Relaxed structures: amorphous SiO2/HfO2 with an oxide layer of 50% Sc and 50% Tl

Each slab has the added oxide between SiO2 below and HfO2 above. Learned potentials melted, quenched and relaxed it. DFT then relaxed only its middle, for up to 12 steps.

A slab (Hf24O104Sc4Si24Tl4), relaxed in r2SCAN:
160
Lattice="10.5 0 0 0 10.5 0 0 0 29" pbc="T T F"
O 3.55 8.438 5.316
O 6.117 7.909 5.378
O 8.722 7.001 5.549
O 0.806 8.001 5.511
O 2.307 5.9 5.758
Si 2.321 7.546 5.938
O 5.354 0.035 5.975
O 6.654 5.325 6.019
Si 4.986 8.916 6.003
Si 7.18 6.887 6.109
O 6.625 2.439 6.38
Si 10.06 7.42 6.415
O 7.717 10.283 6.844
Si 6.469 0.862 6.9
O 0.992 3.598 6.951
Si 6.401 3.985 6.961
Si 1.484 5.181 7.006
O 0.138 6.085 7.176
O 4.889 4.062 7.531
O 9.618 8.591 7.467
O 7.299 7.582 7.594
O 2.421 7.739 7.553
O 4.834 8.659 7.609
Si 8.091 9.01 7.831
O 7.447 4.266 8.16
O 2.571 5.163 8.232
Si 1.266 2.675 8.286
O 0.709 1.144 8.399
Si 3.432 8.661 8.403
O 2.777 10.134 8.396
O 6.251 1.048 8.525
O 2.889 2.609 8.477
Si 3.678 4.028 8.597
Si 1.491 0.039 9.244
O 7.653 9.445 9.313
O 0.608 3.406 9.565
O 0.592 9.256 9.553
Si 6.769 0.218 9.83
Si 7.347 4.584 9.784
O 3.651 8.051 9.841
O 4.109 4.155 10.17
O 8.722 5.178 10.328
O 6.155 5.607 10.294
O 7.104 3.243 10.644
O 9.924 7.275 10.565
O 5.405 10.334 10.614
O 1.976 0.537 10.681
O 7.811 0.873 10.858
Si 0.337 8.517 10.953
Si 0.449 3.417 11.17
Si 4.881 5.131 11.234
Si 9.662 5.922 11.416
Si 3.262 7.77 11.364
Si 7.994 2.293 11.635
O 9.583 2.666 11.586
O 0.462 4.967 11.619
O 1.677 7.886 11.623
O 3.845 6.31 11.663
Tl 7.305 7.963 11.948
O 1.707 2.737 11.951
O 10.115 9.522 11.996
Si 2.233 1.216 12.102
Si 4.786 10.295 12.116
O 3.91 8.932 12.267
O 3.82 1.084 12.401
O 5.365 4.576 12.698
O 9.148 6.325 12.874
O 7.484 2.218 13.133
O 5.925 10.119 13.202
O 1.425 0.427 13.257
Si 0.078 10.026 13.482
O 5.856 6.936 13.767
Si 5.699 5.373 14.139
O 9.479 0.368 14.313
Sc 7.293 0.662 14.376
O 0.27 8.745 14.444
Tl 2.634 3.761 14.634
Sc 10.138 6.58 14.684
Sc 5.754 8.657 14.896
O 7.669 9.034 14.859
O 6.917 4.794 15.084
O 1.391 5.832 15.219
O 4.532 5.173 15.292
Tl 2.927 7.557 15.334
O 9.695 4.856 15.57
O 5.638 0.165 15.754
Tl 2.943 0.675 15.964
Sc 8.324 3.497 16.032
Hf 9.252 9.488 16.021
O 7.863 1.514 16.103
O 5.431 7.503 16.515
O 9.887 7.645 16.489
Hf 5.847 5.224 17.023
Hf 0.611 4.912 17.09
O 1.95 3.451 17.348
Hf 6.202 1.222 17.433
O 6.884 3.49 17.496
O 2.086 6.554 17.622
O 2.379 9.364 17.604
O 7.714 9.709 17.575
O 10.297 9.99 17.646
O 4.494 2.219 17.694
O 9.605 3.517 17.683
O 7.184 6.465 17.902
Hf 0.734 8.13 18.119
Hf 6.156 8.392 18.181
O 4.458 4.96 18.429
O 5.164 10.205 18.427
O 10.304 6.04 18.545
Hf 3.106 3.015 18.896
Hf 3.37 9.795 19.249
O 7.267 1.275 19.346
Hf 8.557 2.887 19.256
Hf 3.227 6.354 19.276
O 4.553 7.909 19.276
Hf 8.936 10.155 19.27
Hf 8.589 6.54 19.367
O 9.836 8.325 19.538
O 2.565 1.182 19.608
O 9.809 1.371 19.588
O 2.191 4.675 19.805
O 7.792 4.713 19.849
O 2.051 8.152 19.802
O 7.356 8.244 19.809
O 3.346 2.963 21.423
O 8.595 2.961 21.421
O 3.347 6.452 21.422
O 8.595 6.458 21.421
O 3.349 9.953 21.417
O 8.601 9.955 21.421
O 0.816 2.956 21.612
O 6.066 2.958 21.616
O 0.817 6.455 21.613
O 6.067 6.455 21.618
O 0.821 9.956 21.62
O 6.072 9.954 21.61
Hf 1.933 1.207 21.902
Hf 7.184 1.208 21.898
Hf 1.936 4.707 21.904
Hf 7.185 4.707 21.904
Hf 1.936 8.205 21.899
Hf 7.188 8.205 21.903
Hf 4.598 2.956 23.008
Hf 9.847 2.956 23.006
Hf 4.598 6.454 23.009
Hf 9.849 6.455 23.007
Hf 4.601 9.953 23.001
Hf 9.848 9.955 23.009
O 0.492 1.207 23.431
O 3.301 1.208 23.373
O 5.743 1.203 23.423
O 8.549 1.21 23.374
O 0.496 4.703 23.43
O 3.303 4.713 23.382
O 5.747 4.702 23.433
O 8.553 4.713 23.379
O 0.498 8.203 23.429
O 3.305 8.206 23.372
O 5.748 8.207 23.43
O 8.555 8.208 23.379

A slab (Hf24O104Sc4Si24Tl4), relaxed in r2SCAN:
160
Lattice="10.5 0 0 0 10.5 0 0 0 29" pbc="T T F"
O 10.174 3.996 5.269
O 0.719 6.55 5.336
O 10.313 9.225 5.429
O 7.575 3.194 5.57
O 2.319 4.42 5.647
O 6.128 1.006 5.746
O 9.475 1.37 5.66
O 4.923 3.544 5.921
Si 0.816 5 5.901
Si 9.132 2.937 5.977
Si 0.765 8.012 6.04
O 2.261 8.677 6.1
Si 6.217 2.586 6.247
O 4.152 6.164 6.189
Si 10.264 0.127 6.313
O 5.412 8.695 6.323
Si 3.755 4.588 6.42
O 3.888 0.28 6.5
O 1.303 0.606 6.529
Si 5.433 10.312 6.641
Si 2.505 10.096 6.902
Si 4.936 7.294 7.066
O 0.504 5.069 7.499
O 6.242 6.45 7.513
O 9.269 3.171 7.581
O 0.287 7.834 7.584
O 9.679 10.195 7.776
O 6.409 2.52 7.873
O 8.171 8.088 7.934
O 3.454 4.271 7.983
O 6.099 10.469 8.123
Si 9.619 8.668 8.334
Si 9.75 4.507 8.366
O 4.032 7.667 8.37
O 8.523 5.543 8.492
Si 7.463 6.754 8.505
O 2.544 9.824 8.494
Si 6.594 1.3 8.934
Si 3.359 8.749 9.363
O 8.094 1.053 9.564
Si 3.032 4.23 9.576
O 10.123 4.041 9.833
O 9.886 8.513 9.87
O 2.039 2.937 9.954
O 6.877 7.079 9.962
O 2.13 5.486 10.127
O 5.683 1.591 10.232
O 4.474 9.474 10.302
O 4.42 4.259 10.435
O 2.335 8.162 10.454
Si 0.592 3.124 10.736
Si 8.831 0.895 11.04
O 10.247 1.776 11.1
O 10.421 6.624 11.305
Si 1.212 5.702 11.481
Si 9.711 8.264 11.467
Si 6.863 7.013 11.573
O 9.018 9.909 11.605
Si 6.09 1.605 11.797
Si 5.038 4.473 11.938
O 6.334 5.509 11.925
Si 4.812 9.353 11.861
O 7.692 1.557 12.042
O 0.89 4.159 12
Si 2.03 8.181 12.033
O 8.305 7.542 12.112
O 5.734 8.074 12.128
O 5.353 0.266 12.447
O 5.579 2.985 12.444
O 0.585 8.8 12.383
O 2.103 6.641 12.565
O 3.346 9.03 12.712
O 3.933 4.883 13
Tl 8.718 9.698 14.617
Sc 3.671 5.896 14.731
Sc 3.57 9.308 14.869
O 5.604 5.97 14.973
Tl 1.555 2.67 15.213
Tl 5.831 3.528 15.29
O 5.463 9.134 15.261
Tl 10.221 6.376 15.36
O 3.044 7.668 15.701
O 3.382 0.501 15.838
O 3.273 4.359 15.925
O 8.25 7.637 15.992
O 7.567 0.734 16.231
Sc 6.249 7.349 16.151
Sc 5.742 0.107 16.639
O 0.602 0.971 17.549
O 9.892 3.147 17.522
Hf 8.993 1.24 17.617
O 4.49 6.313 17.676
O 6.624 8.945 17.658
Hf 2.756 0.72 17.765
O 7.109 6.053 17.825
O 9.668 6.12 17.807
O 1.866 6.156 17.828
O 2.288 2.745 17.862
Hf 3.144 4.579 17.943
O 1.746 9.33 17.864
O 9.264 9.694 17.88
O 4.808 1.626 17.954
O 7.459 2.724 17.986
Hf 8.47 7.858 18.099
O 4.233 9.697 18.146
Hf 3.113 7.838 18.198
Hf 8.542 4.465 18.347
Hf 0.674 2.643 19.25
O 4.718 4.216 19.172
Hf 5.981 2.531 19.297
Hf 5.747 6.024 19.348
Hf 0.342 9.831 19.27
Hf 0.563 6.156 19.412
O 9.966 7.935 19.53
Hf 5.783 9.329 19.464
O 9.695 1.143 19.581
O 4.591 7.71 19.722
O 6.745 0.686 19.765
O 1.918 0.842 19.792
O 1.94 4.403 19.764
O 9.912 4.374 19.754
O 7.195 7.791 19.825
O 7.142 4.394 19.874
O 1.982 7.692 19.878
O 0.738 2.577 21.488
O 5.988 2.579 21.493
O 0.729 6.063 21.491
O 5.979 6.063 21.493
O 0.736 9.567 21.49
O 5.988 9.566 21.491
O 3.263 2.572 21.686
O 8.512 2.568 21.683
O 3.255 6.071 21.692
O 8.506 6.065 21.687
O 3.258 9.568 21.686
O 8.512 9.563 21.679
Hf 2.147 0.821 21.974
Hf 7.399 0.815 21.973
Hf 2.142 4.319 21.978
Hf 7.389 4.315 21.979
Hf 2.142 7.818 21.978
Hf 7.394 7.814 21.975
Hf 4.73 2.571 23.075
Hf 9.979 2.568 23.071
Hf 4.726 6.068 23.078
Hf 9.974 6.063 23.075
Hf 4.728 9.568 23.073
Hf 9.978 9.564 23.071
O 0.77 0.82 23.439
O 6.021 0.82 23.44
O 0.766 4.317 23.449
O 0.766 7.816 23.446
O 6.018 7.816 23.444
O 3.582 0.819 23.501
O 8.831 0.814 23.498
O 3.575 4.319 23.507
O 6.016 4.319 23.454
O 8.824 4.315 23.505
O 3.577 7.823 23.508
O 8.827 7.816 23.503

A slab (Hf24O104Sc4Si24Tl4), relaxed in r2SCAN:
160
Lattice="10.5 0 0 0 10.5 0 0 0 29" pbc="T T F"
O 3.506 0.895 5.298
O 6.03 0.002 5.425
O 0.724 1.404 5.449
O 8.492 1.073 5.526
O 3.828 8.836 5.737
Si 4.524 10.298 5.961
Si 2.151 1.126 6.181
Si 9.848 1.529 6.306
O 1.508 7.546 6.299
Si 7.138 0.727 6.371
O 4.62 3.964 6.41
O 7.426 4.479 6.354
O 1.972 4.996 6.507
O 9.909 5.659 6.589
O 9.697 3.078 6.712
Si 2.565 8.672 6.781
O 6.497 2.115 6.942
O 1.912 10.171 6.903
Si 6.124 3.7 7.013
Si 0.924 6.165 6.973
O 2.488 2.455 7.077
Si 3.104 3.962 7.078
Si 8.919 4.444 7.06
O 4.598 0.019 7.599
O 9.974 0.565 7.619
O 7.571 10.186 7.555
O 3.237 8.404 8.256
Si 8.942 10.105 8.437
O 3.309 4.565 8.543
O 0.801 6.593 8.542
O 6.092 4.233 8.557
O 8.658 4.427 8.679
O 9.435 8.549 8.671
Si 4.135 9.627 8.884
Si 4.688 4.604 9.419
Si 10.314 7.456 9.515
O 6.96 6.592 9.68
O 5.329 8.851 9.673
O 3.22 0.081 9.786
O 9.056 0.453 9.829
Si 8.138 5.455 9.873
O 9.431 6.347 10.294
O 4.411 5.932 10.37
Si 6.481 7.99 10.49
O 0.68 8.261 10.626
O 4.492 3.624 10.738
O 1.061 1.302 10.805
O 7.723 8.912 10.832
O 7.712 4.403 11.021
Si 2.518 0.566 11.131
Si 9.955 0.932 11.057
O 9.191 2.205 11.702
Si 4.085 4.934 11.673
O 3.546 1.578 11.865
Si 7.902 3.175 12.047
O 5.965 7.565 12.013
O 6.522 2.311 12.066
Si 0.702 9.004 12.062
O 2.136 9.812 12.117
O 10.078 10.197 12.143
O 2.626 4.997 12.372
Si 5.121 1.521 12.508
O 5.413 10.471 12.627
O 5.176 5.21 12.845
Tl 7.594 9.471 13.029
Si 5.257 6.799 13.231
Tl 1.572 2.961 13.274
O 0.565 7.94 13.268
O 8.386 3.89 13.424
O 3.74 7.36 13.386
Sc 2.009 6.538 13.688
O 4.702 2.287 13.909
O 0.168 5.332 14.262
Si 9.233 4.555 14.63
Tl 4.157 9.613 14.581
O 5.998 6.944 14.653
O 6.95 1.341 14.958
Si 5.638 2.267 15.231
O 8.451 5.888 15.213
Hf 10.208 7.139 15.441
Tl 1.232 0.322 15.529
O 1.729 7.37 15.605
O 5.98 3.808 15.703
O 9.381 3.506 15.803
O 9.145 8.751 15.936
Hf 8.124 0.163 16.081
Hf 6.508 5.723 16.159
O 4.859 1.697 16.525
O 9.712 1.072 16.57
O 4.924 6.231 17.317
O 10.342 6.573 17.328
O 7.45 1.664 17.631
O 7.423 6.957 17.648
Sc 2.182 8.117 17.623
O 2.032 0.816 17.689
Hf 9.176 2.933 17.734
O 7.425 4.313 17.709
O 7.439 9.573 17.71
O 3.971 9.083 17.785
O 0.557 3.779 17.906
O 3.916 3.811 17.946
O 0.444 9.138 17.906
Hf 5.751 2.924 17.963
Hf 9.136 8.174 18.142
Sc 5.698 8.082 18.239
Sc 2.248 2.793 18.368
O 2.272 6.524 18.77
O 5.492 1.401 19.248
O 9.451 1.413 19.19
Hf 0.455 5.4 19.178
Hf 4.029 5.444 19.195
Hf 3.8 0.091 19.268
Hf 0.646 0.216 19.266
Hf 7.43 0.365 19.324
Hf 7.476 5.589 19.352
O 9.163 4.163 19.61
O 9.241 6.71 19.563
O 5.789 4.145 19.701
O 5.681 6.699 19.677
O 9.08 9.448 19.738
O 5.762 9.472 19.748
O 2.2 4.277 19.808
O 2.236 9.318 19.75
O 2.284 1.465 19.9
O 0.471 0.05 21.387
O 3.967 0.048 21.391
O 7.47 0.049 21.393
O 0.473 5.298 21.384
O 3.958 5.299 21.384
O 7.463 5.298 21.38
O 0.472 2.772 21.586
O 3.969 2.772 21.584
O 7.474 2.773 21.581
O 0.466 8.024 21.579
O 3.965 8.023 21.585
O 7.467 8.023 21.576
Hf 2.22 3.89 21.872
Hf 5.72 3.888 21.866
Hf 9.223 3.887 21.868
Hf 2.216 9.14 21.872
Hf 5.717 9.14 21.875
Hf 9.218 9.14 21.871
Hf 0.472 1.301 22.975
Hf 3.971 1.303 22.975
Hf 7.472 1.305 22.975
Hf 0.466 6.554 22.969
Hf 3.963 6.55 22.969
Hf 7.465 6.553 22.964
O 2.219 0.009 23.347
O 5.72 0.01 23.348
O 9.225 0.01 23.345
O 2.216 5.26 23.346
O 5.713 5.259 23.334
O 9.216 5.262 23.335
O 2.223 2.452 23.402
O 5.723 2.452 23.395
O 9.221 2.453 23.402
O 2.212 7.703 23.399
O 5.718 7.7 23.397
O 9.213 7.702 23.396

A slab (Hf24O104Sc4Si24Tl4), relaxed in r2SCAN:
160
Lattice="10.5 0 0 0 10.5 0 0 0 29" pbc="T T F"
O 3.889 1.062 5.549
O 4.682 3.587 5.465
O 5.248 6.187 5.542
O 7.399 4.626 5.577
O 4.439 8.883 5.639
O 2.062 2.992 5.902
O 0.279 1.008 5.981
Si 5.783 4.693 5.96
Si 3.622 2.554 6.188
O 9.86 3.636 6.153
O 8.658 9.953 6.238
O 9.553 6.292 6.311
Si 5.192 7.603 6.337
Si 4.602 10.347 6.346
O 6.201 0.14 6.514
Si 0.587 2.57 6.473
Si 8.778 4.847 6.477
O 6.732 8.081 6.614
O 0.325 8.695 6.748
Si 10.162 10.208 6.779
Si 7.301 9.563 7.016
Si 10.303 7.266 7.402
O 5.727 4.439 7.553
O 4.367 7.405 7.707
O 3.867 2.398 7.808
O 4.069 10.345 7.891
O 8.222 4.952 8.024
O 1.017 6.368 8.018
O 0.714 2.523 8.089
O 10.142 0.188 8.333
O 9.318 7.638 8.646
O 7.586 9.566 8.619
Si 6.739 4.906 8.71
Si 4.22 1.172 8.833
Si 10.347 1.604 9.1
O 8.868 2.271 9.237
Si 4.479 6.776 9.181
O 3.226 5.748 9.348
O 5.992 6.177 9.349
O 5.692 1.292 9.487
Si 1.62 6.045 9.495
Si 8.52 8.683 9.602
O 6.886 3.875 9.951
O 0.77 4.766 10.026
O 3.174 0.998 10.063
O 4.456 7.908 10.32
Si 8.09 2.928 10.481
O 0.455 1.511 10.582
O 1.469 7.192 10.636
O 9.153 9.793 10.648
O 8.079 7.719 10.879
Si 6.07 0.931 11.039
O 6.094 9.823 11.257
O 7.4 1.771 11.403
O 9.1 3.843 11.355
Si 0.081 4.495 11.471
Si 3.428 0.703 11.653
Si 4.923 8.698 11.665
Si 8.871 8.764 11.925
O 4.834 1.493 11.973
O 3.636 9.652 12.019
Si 0.778 1.857 12.132
O 1.041 3.455 12.249
Tl 4.983 5.128 12.157
Si 0.957 7.197 12.205
O 0.051 5.828 12.353
O 10.376 8.371 12.399
O 2.188 1.184 12.531
O 5.303 7.709 12.847
O 10.12 1.46 13.163
O 2.048 7.341 13.345
O 8.122 9.102 13.274
O 6.017 5.281 14.287
Tl 6.106 0.764 14.73
Si 10.164 1.014 14.751
Sc 5.429 7.24 14.836
O 0.57 10.168 14.796
Tl 8.702 4.876 15.037
Sc 1.809 8.6 14.978
Tl 1.984 4.74 15.081
Hf 9.005 8.857 15.129
O 8.745 0.372 15.166
O 0.061 7.587 15.498
O 3.763 8.33 15.465
O 7.305 7.805 15.557
O 0.155 2.229 15.692
O 4.096 2.758 15.673
Hf 5.426 4.258 15.923
O 7.079 3.025 16.062
O 4.101 5.864 16.065
O 1.862 8.654 17.186
O 9.032 8.898 17.236
O 6.357 5.606 17.259
O 5.577 0.731 17.416
O 2.041 0.763 17.361
O 1.778 6.13 17.414
Hf 3.57 7.461 17.379
Hf 3.786 1.855 17.484
O 9.055 6.23 17.47
O 5.465 8.155 17.561
O 9.006 1.297 17.725
Hf 0.467 2.101 17.719
Hf 0.184 7.494 17.685
Hf 7.351 7.485 17.668
Hf 7.114 2.114 17.88
O 2.353 3.248 17.986
O 5.145 3.312 18.055
O 0.027 3.842 18.567
Hf 1.853 4.922 18.985
Sc 5.463 9.825 19.04
Hf 2.031 9.987 18.991
Hf 8.978 10.164 19.012
O 7.464 3.69 19.056
Hf 5.769 4.939 19.057
Sc 9.002 5.016 19.097
O 3.6 8.752 19.096
O 7.363 8.931 19.117
O 3.815 5.823 19.194
O 0.211 8.943 19.154
O 3.729 0.893 19.415
O 7.244 0.895 19.539
O 0.377 0.977 19.456
O 0.289 6.246 19.498
O 7.266 6.297 19.516
O 2.029 5.012 21.136
O 5.527 5.012 21.136
O 9.023 5.014 21.139
O 2.038 10.262 21.132
O 5.54 10.262 21.137
O 9.034 10.264 21.133
O 2.031 2.292 21.326
O 5.532 2.29 21.333
O 9.031 2.294 21.33
O 2.032 7.541 21.33
O 5.534 7.541 21.332
O 9.033 7.542 21.331
Hf 0.281 1.179 21.612
Hf 3.781 1.177 21.616
Hf 7.282 1.177 21.619
Hf 0.281 6.428 21.619
Hf 3.782 6.428 21.617
Hf 7.281 6.427 21.62
Hf 2.029 3.763 22.719
Hf 5.528 3.765 22.721
Hf 9.028 3.764 22.723
Hf 2.035 9.015 22.718
Hf 5.536 9.015 22.723
Hf 9.035 9.015 22.72
O 0.281 2.616 23.143
O 3.776 2.62 23.142
O 7.28 2.617 23.147
O 0.274 5.059 23.093
O 3.777 5.062 23.094
O 7.272 5.059 23.097
O 0.286 7.869 23.146
O 3.784 7.871 23.142
O 7.286 7.867 23.148
O 0.284 10.311 23.085
O 3.786 10.313 23.093
O 7.287 10.311 23.095

A slab (Hf24O104Sc4Si24Tl4), relaxed in r2SCAN:
160
Lattice="10.5 0 0 0 10.5 0 0 0 29" pbc="T T F"
O 6.951 3.549 5.32
O 6.337 0.711 5.39
O 8.089 6.135 5.646
O 4.456 2.57 5.691
O 9.718 8.455 5.703
Si 6.037 2.273 5.832
O 7.079 8.586 5.872
O 1.895 8.942 5.854
O 0.237 0.528 5.997
Si 8.378 7.651 6.238
O 2.039 2.406 6.327
Si 7.242 4.876 6.293
Si 0.393 9.435 6.296
Si 6.135 9.835 6.311
O 3.613 6.975 6.382
O 4.548 9.423 6.362
O 5.799 5.492 6.686
Si 3.227 8.515 6.709
O 9.952 2.892 6.818
Si 0.662 1.818 6.903
Si 3.451 2.865 6.946
O 3.433 4.455 7.229
Si 4.321 5.8 7.252
O 6.229 2.314 7.429
O 8.01 4.345 7.637
O 8.595 7.397 7.825
O 6.647 10.227 7.809
O 0.296 9.447 7.909
Si 8.977 3.139 8.101
O 2.76 8.645 8.283
Si 6.831 1.205 8.43
O 3.767 2.085 8.364
O 0.946 1.65 8.514
O 8.358 1.677 8.532
O 4.397 6.359 8.749
Si 1.286 8.733 8.971
O 0.512 7.299 9.147
Si 9.337 7.189 9.288
O 9.857 3.465 9.427
O 5.926 1.199 9.777
Si 4.42 1.895 9.819
Si 0.66 2.594 9.84
O 8.911 5.888 10.057
O 8.838 8.512 10.153
Si 4.358 6.607 10.334
O 1.206 9.578 10.31
O 1.759 3.69 10.399
O 4.792 3.283 10.528
O 3.377 1.032 10.682
O 2.832 6.179 10.738
O 4.788 8.096 10.807
O 0.335 1.542 11.042
O 5.4 5.652 11.152
Si 2.157 4.892 11.471
Si 0.576 10.487 11.466
Si 8.593 8.698 11.737
Si 4.992 4.236 11.809
O 7.016 9.225 11.925
O 9.649 9.984 12.081
Si 3.292 0.558 12.243
Tl 7.47 1.45 12.181
Tl 8.904 5.168 12.185
Si 5.444 8.74 12.171
O 3.472 4.371 12.438
O 4.59 10.102 12.47
O 1.808 10.403 12.537
O 1.161 5.183 12.661
O 8.952 7.526 12.735
O 6.002 3.74 12.928
O 3.416 1.749 13.276
O 5.289 7.81 13.444
Sc 2.452 4.408 14.345
Tl 0.074 7.905 14.486
Sc 6.9 3.973 14.72
O 5.995 1.642 14.841
O 0.58 3.909 14.89
Tl 0.413 1.137 15.068
Sc 4.004 1.198 15.07
Sc 4.952 7.059 15.206
O 6.305 5.636 15.349
O 3.233 5.976 15.389
O 3.171 9.978 15.527
O 7.946 10.22 15.61
Si 7.244 1.149 15.729
O 8.144 2.53 15.693
O 3.03 2.89 15.669
O 9.341 5.782 15.874
Si 0.006 4.7 16.13
O 1.292 5.106 17.123
O 4.328 7.854 17.112
O 4.271 1.07 17.294
O 9.889 3.763 17.294
O 9.475 8.063 17.339
O 6.863 1.119 17.374
O 6.953 7.968 17.357
O 1.699 0.967 17.477
Hf 8.176 6.343 17.537
O 1.763 8.02 17.456
Hf 2.979 9.726 17.476
O 9.409 0.95 17.552
O 7.165 4.435 17.595
O 4.05 4.476 17.587
Hf 3.011 6.29 17.576
Hf 3.091 2.661 17.706
Hf 8.308 9.661 17.682
Hf 8.314 2.67 17.949
O 9.657 6.117 18.92
Hf 0.375 7.974 18.921
Hf 5.599 7.963 18.906
Hf 0.348 0.915 19.002
Hf 5.551 0.953 18.982
Hf 0.378 4.469 19.033
Hf 5.586 4.519 18.973
O 4.455 9.691 18.982
O 4.452 6.311 19.145
O 4.499 2.685 19.234
O 9.721 9.671 19.228
O 1.762 2.877 19.288
O 7.001 9.77 19.329
O 9.698 2.723 19.449
O 1.737 6.178 19.389
O 6.978 6.286 19.368
O 1.725 9.728 19.393
O 6.962 2.655 19.466
O 0.6 0.984 21.069
O 5.849 0.984 21.075
O 0.6 4.485 21.07
O 5.85 4.484 21.076
O 0.601 7.983 21.071
O 5.851 7.983 21.075
O 3.128 0.979 21.271
O 8.376 0.979 21.271
O 3.128 4.479 21.269
O 8.377 4.48 21.27
O 3.129 7.979 21.267
O 8.378 7.979 21.271
Hf 2.015 2.729 21.554
Hf 7.264 2.73 21.559
Hf 2.015 6.229 21.553
Hf 7.264 6.229 21.559
Hf 2.016 9.729 21.554
Hf 7.265 9.728 21.56
Hf 4.601 0.978 22.66
Hf 9.853 0.979 22.655
Hf 4.6 4.479 22.659
Hf 9.852 4.479 22.656
Hf 4.6 7.978 22.658
Hf 9.853 7.977 22.657
O 0.647 2.73 23.026
O 5.896 2.731 23.033
O 0.648 6.232 23.028
O 5.896 6.232 23.033
O 0.647 9.733 23.027
O 5.896 9.731 23.032
O 3.455 2.73 23.081
O 8.707 2.73 23.081
O 3.455 6.229 23.081
O 8.707 6.228 23.084
O 3.456 9.729 23.082
O 8.708 9.729 23.083

A slab (Hf24O104Sc4Si24Tl4), relaxed in r2SCAN:
160
Lattice="10.5 0 0 0 10.5 0 0 0 29" pbc="T T F"
O 7.549 8.555 5.241
O 9.002 6.321 5.422
O 10.416 8.448 5.378
O 5.518 10.246 5.585
O 6.22 2.295 5.772
Si 8.935 7.883 5.782
O 3.552 1.296 5.882
O 8.865 1.651 5.965
O 2.024 6.709 6.035
O 2.268 9.375 5.994
O 0.997 1.225 6.111
O 8.237 4.099 6.232
O 0.493 4.634 6.181
Si 5.123 1.172 6.263
Si 1.264 8.144 6.281
Si 6.49 9.203 6.32
Si 2.34 0.419 6.516
Si 7.66 2.62 6.484
Si 9.44 5.14 6.45
Si 10.136 1.412 6.936
Si 1.809 5.321 6.901
O 3.163 4.462 7.203
O 5.609 8.139 7.175
O 8.773 8.165 7.39
O 7.305 10.165 7.368
O 9.89 0.076 7.814
O 0.75 8.021 7.83
O 5.156 1.197 7.9
O 9.471 5.821 7.928
O 10.246 2.674 7.964
O 2.434 0.303 8.126
O 7.465 2.416 8.089
Si 8.641 9.618 8.092
O 1.423 5.681 8.454
O 5.323 3.706 8.601
Si 4.047 4.688 8.595
O 4.529 6.225 8.607
Si 0.167 6.698 8.627
Si 5.025 7.752 8.651
Si 6.013 2.256 8.797
O 3.753 8.69 9.068
Si 3.032 10.094 9.463
Si 0.027 2.572 9.571
O 8.222 9.486 9.619
O 6.162 7.859 9.779
O 1.603 2.769 9.908
O 3.465 4.496 10.08
O 10.256 6.985 10.149
O 10.177 1.141 10.235
O 4.15 0.42 10.281
O 6.276 1.794 10.315
O 9.683 3.72 10.34
O 1.833 10.041 10.548
Si 7.211 8.732 10.627
Si 2.356 3.765 10.954
Si 0.431 0.058 11.179
Si 5.455 0.673 11.168
O 10.045 9.273 11.293
O 6.369 9.865 11.445
O 1.283 4.874 11.48
Si 9.738 7.729 11.52
O 8.083 7.747 11.569
Si 10.264 4.311 11.749
O 3.028 2.927 12.152
O 9.197 5.249 12.445
O 5.06 1.325 12.578
O 0.468 0.619 12.704
O 0.127 3.117 12.774
Tl 7.032 3.657 12.849
O 10.472 7.348 12.895
Si 3.793 2.084 13.311
Si 10.191 1.77 13.538
O 8.604 1.786 13.818
O 2.894 0.979 14.048
Tl 2.302 7.838 14.027
O 4.47 3.098 14.375
Hf 9.748 6.065 14.351
Tl 6.107 0.045 15.025
O 0.204 1.875 15.11
O 8.774 4.462 15.071
O 0.514 9.546 15.344
O 0.863 6.128 15.419
O 8.705 7.366 15.365
Hf 1.84 0.555 15.706
Hf 8.838 2.711 15.828
O 3.325 5.423 15.937
O 6.995 2.226 16.049
Hf 4.07 3.687 16.232
Hf 9.569 8.782 16.391
O 8.086 10.031 16.38
O 2.685 2.3 16.544
O 2.946 9.788 16.671
Tl 6.908 5.949 16.855
Hf 1.839 5.858 17.239
O 5.452 3.701 17.716
O 0.502 7.574 17.684
O 0.78 0.624 17.809
O 0.554 4.283 17.756
O 5.617 0.586 17.871
O 8.693 3.198 17.893
O 5.948 7.958 17.862
Sc 6.879 2.206 18.079
Sc 2.022 9.031 18.196
Sc 7.061 9.627 18.163
Sc 1.752 2.618 18.307
O 2.988 4.365 18.27
O 3.036 7.192 18.276
O 8.96 8.895 18.497
O 8.123 0.808 19.005
O 8.656 5.922 19.09
Hf 9.764 4.269 19.289
Hf 4.706 7.697 19.336
Hf 9.979 0.469 19.39
Hf 4.537 0.558 19.529
O 3.279 2.135 19.501
Hf 4.519 3.962 19.491
Hf 9.926 7.411 19.474
O 3.413 9.432 19.524
O 0.294 2.363 19.85
O 0.629 5.801 19.937
O 5.366 5.798 19.868
O 0.568 9.268 19.942
O 5.843 2.378 19.958
O 5.928 9.396 19.997
O 4.61 0.577 21.589
O 9.861 0.575 21.581
O 4.605 4.08 21.591
O 9.857 4.083 21.581
O 4.606 7.577 21.591
O 9.858 7.576 21.581
O 1.887 0.572 21.78
O 7.135 0.574 21.782
O 1.885 4.072 21.783
O 7.132 4.076 21.786
O 1.885 7.571 21.785
O 7.134 7.574 21.787
Hf 0.775 2.321 22.065
Hf 6.022 2.324 22.075
Hf 0.771 5.822 22.068
Hf 6.02 5.826 22.076
Hf 0.774 9.321 22.066
Hf 6.023 9.325 22.074
Hf 3.357 0.571 23.172
Hf 8.611 0.573 23.167
Hf 3.355 4.071 23.175
Hf 8.61 4.075 23.169
Hf 3.357 7.571 23.175
Hf 8.611 7.573 23.17
O 4.653 2.325 23.546
O 9.905 2.327 23.535
O 4.65 5.826 23.549
O 9.903 5.827 23.542
O 4.652 9.323 23.546
O 9.905 9.323 23.537
O 2.21 2.32 23.596
O 7.465 2.324 23.596
O 2.209 5.819 23.598
O 7.463 5.824 23.599
O 2.21 9.323 23.597
O 7.464 9.326 23.597
